Relaxed point defects in In7AlP8 (F-43m)

Each is one defect in a periodic cell, named by the atoms that it adds and removes. Nearby atoms may have rearranged, and its site needn't be the most stable one. Unless it was free, the lattice is the bulk crystal's, which may come from another functional.

One interstitial S atom (Al4In28P32S), relaxed in r2SCAN with the lattice free:
65
Lattice="0.0635 -0.0587 11.7408 0.0635 -11.7408 0.0588 11.7864 -11.7455 -11.6185" pbc="T T T"
P 10.433 -16.188 -10.21
In 11.789 -20.409 -8.802
P 10.336 -19.046 -7.227
P 10.303 -13.133 -7.237
Al 11.594 -23.213 -5.998
In 8.854 -14.678 -5.766
In 8.806 -8.783 -5.816
Al 5.951 -5.936 -5.823
In 11.845 -17.644 -5.734
P 10.303 -10.292 -4.396
P 4.627 -4.611 -4.365
P 7.392 -19.034 -4.336
P 10.355 -16.155 -4.305
P 7.374 -13.215 -4.314
In 8.854 -11.763 -2.851
In 5.927 -8.836 -2.888
In 2.978 -5.914 -2.875
In 8.944 -17.663 -2.811
In 6.01 -14.731 -2.798
In 11.798 -14.82 -2.709
In 3.205 -11.779 -2.636
P 10.355 -13.224 -1.374
P 4.461 -7.374 -1.406
P 1.45 -4.489 -1.358
P 10.496 -19.06 -1.282
P 7.486 -16.196 -1.333
P 7.331 -10.358 -1.329
P 4.69 -13.223 -1.177
In 8.938 -20.573 0.1
In 8.944 -14.718 0.134
Al 6.014 -11.765 0.148
In 2.998 -8.844 0.062
In 5.93 -5.911 0.064
In 2.978 -2.972 0.067
In 11.908 -23.535 0.173
P 1.483 -7.216 1.369
P 1.539 -13.204 1.52
P 7.392 -13.193 1.505
P 4.536 -10.379 1.48
P 10.336 -10.302 1.517
P 7.472 -19.116 1.587
P 4.525 -16.182 1.585
In 8.938 -17.629 3.044
In 5.991 -14.7 3.048
In 8.87 -11.771 2.995
In 2.972 -11.747 3.036
In 5.93 -8.842 2.995
In 2.998 -5.909 2.997
In 0.042 -2.915 2.966
P 1.386 -10.149 4.302
P 1.523 -4.408 4.442
P 4.475 -13.263 4.492
P 7.399 -10.318 4.471
P 4.536 -7.327 4.532
P 7.395 -16.259 4.57
In 2.972 -8.882 5.9
In 3.205 -3.211 5.932
In 5.953 -11.802 5.955
S 1.731 -12.2 6.353
P 4.475 -10.339 7.416
P 1.539 -7.367 7.357
P 2.03 -13.674 7.827
In 0.105 -8.872 8.809
P 1.587 -10.348 10.302
Al 0.108 -5.915 11.75
